Relaxed crystal structures

Co2PdPt2 (I4mm), relaxed in r2SCAN:
{"group": "I4mm", "cell": {"a": 2.695, "c": 18.811}, "sites": [["Pd", "2a", 0, 0, 0], ["Co", "2a", 0, 0, 0.5957], ["Pt", "2a", 0, 0, 0.1936], ["Co", "2a", 0, 0, 0.7928], ["Pt", "2a", 0, 0, 0.388]]}

Co2PdPt2 (P4/mmm), relaxed in r2SCAN:
{"group": "P4/mmm", "cell": {"a": 3.814, "c": 18.889}, "sites": [["Co", "1a", 0, 0, 0], ["Co", "1c", 0.5, 0.5, 0], ["Pt", "4i", 0, 0.5, 0.0976], ["Co", "2g", 0, 0, 0.1955], ["Co", "2h", 0.5, 0.5, 0.1963], ["Pt", "4i", 0, 0.5, 0.2916], ["Co", "2g", 0, 0, 0.3964], ["Pd", "2h", 0.5, 0.5, 0.3972], ["Pd", "2e", 0, 0.5, 0.5]]}
